Relaxed surfaces of Ba3MgAu3 (C2/m)

Miller indices refer to the conventional cell with roughly a = 12.8 Å, b = 4.7 Å, c = 16.4 Å, beta = 110.8°. A slab's termination, or an adsorbate's site, needn't be the most stable one. Unless it was free, the lattice is the bulk crystal's, which may come from another functional.

A (20-1) slab (12 Au, 12 Ba and 4 Mg atoms), relaxed in r2SCAN:
28
Lattice="4.5836 0 0 2.2918 15.256 0 0 0 26.7383" pbc="T T F"
Ba 2.292 9.508 7.671
Ba 4.584 3.646 8.482
Au 4.584 7.089 8.458
Ba 2.292 14.13 8.542
Au 4.584 11.456 9.287
Au 2.292 1.262 9.449
Mg 2.292 6.408 9.682
Mg 4.584 8.872 10.473
Au 2.292 3.752 10.963
Au 4.584 14.015 11.148
Ba 2.292 11.609 11.67
Au 2.292 8.217 11.898
Ba 4.584 1.178 11.969
Ba 4.584 5.753 12.411
Ba 4.584 9.25 14.328
Au 2.292 6.786 14.84
Ba 4.584 13.825 14.77
Ba 2.292 3.394 15.068
Au 4.584 0.988 15.591
Au 2.292 11.251 15.775
Mg 4.584 6.131 16.265
Mg 2.292 8.595 17.056
Au 2.292 13.741 17.289
Au 4.584 3.547 17.451
Ba 2.292 0.873 18.197
Au 4.584 7.914 18.281
Ba 4.584 11.357 18.257
Ba 2.292 5.495 19.067

A (10-1) slab (12 Au, 12 Ba and 4 Mg atoms), relaxed in r2SCAN:
28
Lattice="4.5836 0 0 0 16.7926 0 0 0 26.1885" pbc="T T F"
Mg 0 8.39 7.972
Au 0 11.114 8.236
Ba 2.292 13.656 8.32
Ba 0 4.786 8.405
Au 2.292 7.119 8.969
Au 0 15.488 10.074
Ba 2.292 1.199 10.172
Ba 2.292 10.117 10.31
Au 0 12.578 10.744
Au 2.292 4.434 11.016
Ba 0 6.882 11.651
Mg 0 3.416 12.235
Ba 2.292 14.474 12.355
Au 0 0.394 12.522
Au 2.292 8.291 13.666
Ba 0 11.004 13.833
Mg 2.292 5.269 13.953
Ba 2.292 1.803 14.538
Au 0 4.251 15.172
Au 2.292 12.899 15.445
Ba 0 15.36 15.878
Ba 0 7.486 16.016
Au 2.292 9.99 16.114
Au 0 1.565 17.219
Ba 2.292 3.899 17.784
Ba 0 11.822 17.869
Au 2.292 14.363 17.952
Mg 2.292 0.295 18.217

A (100) slab (12 Au, 12 Ba and 4 Mg atoms), relaxed in r2SCAN with the first 14 atoms held:
28
Lattice="4.5836 0 0 0 16.3263 0 0 0 29.0869" pbc="T T F"
Ba 0 6.342 11.924
Au 2.292 3.871 12.114
Au 2.292 12.673 12.366
Ba 0 1.938 13.619
Mg 2.292 15.215 13.655
Ba 2.292 9.597 13.917
Mg 0 12.646 13.881
Au 0 15.188 15.17
Au 0 7.664 15.422
Ba 2.292 5.192 15.612
Au 0 10.66 16.188
Ba 2.292 13.08 16.581
Ba 2.292 0.762 16.972
Au 0 3.181 17.365
Ba 0 7.216 8.025
Au 2.292 5.446 9.592
Ba 0 2.92 9.667
Au 2.292 8.321 10.362
Ba 0 10.785 10.436
Ba 0 14.875 10.863
Au 2.292 0.866 11.546
Au 0 6.11 17.935
Ba 2.292 8.646 17.916
Au 0 15.103 18.285
Ba 2.292 4.281 19.636
Mg 0 1.179 19.667
Mg 2.292 15.088 19.846
Au 2.292 1.283 20.899

A (201) slab (18 Au, 18 Ba and 6 Mg atoms), relaxed in r2SCAN with the first 24 atoms held:
42
Lattice="4.5836 0 0 2.2918 19.5806 0 0 0 32.9209" pbc="T T F"
Au 4.584 3.97 12.391
Ba 4.584 17.845 12.917
Au 4.584 11.842 12.961
Au 4.584 8.755 13.152
Ba 2.292 6.332 13.522
Ba 2.292 2.397 14.382
Au 2.292 19.555 14.752
Au 2.292 16.468 14.943
Ba 2.292 10.465 14.987
Au 4.584 4.759 15.513
Ba 4.584 14.174 15.883
Mg 4.584 7.575 15.958
Mg 2.292 5.198 16.962
Ba 4.584 18.18 17.037
Au 2.292 8.014 17.408
Ba 4.584 2.308 17.934
Au 2.292 15.886 17.978
Au 2.292 12.799 18.169
Ba 4.584 10.376 18.539
Ba 4.584 6.441 19.399
Au 2.292 4.018 19.768
Au 2.292 0.931 19.96
Ba 4.584 14.509 20.004
Au 2.292 8.803 20.53
Ba 2.292 14 8.168
Ba 2.292 18.19 9.146
Au 4.584 15.736 9.993
Au 4.584 12.725 10.156
Au 2.292 0.592 10.607
Mg 2.292 3.336 10.949
Ba 2.292 10.266 10.918
Mg 4.584 1.24 11.834
Ba 2.292 14.265 12.134
Ba 2.292 18.088 20.787
Mg 2.292 11.533 21.087
Ba 4.584 2.507 22.003
Mg 4.584 9.437 21.972
Au 4.584 12.181 22.314
Au 2.292 0.048 22.765
Au 4.584 16.617 22.928
Ba 2.292 14.163 23.775
Ba 2.292 18.354 24.753
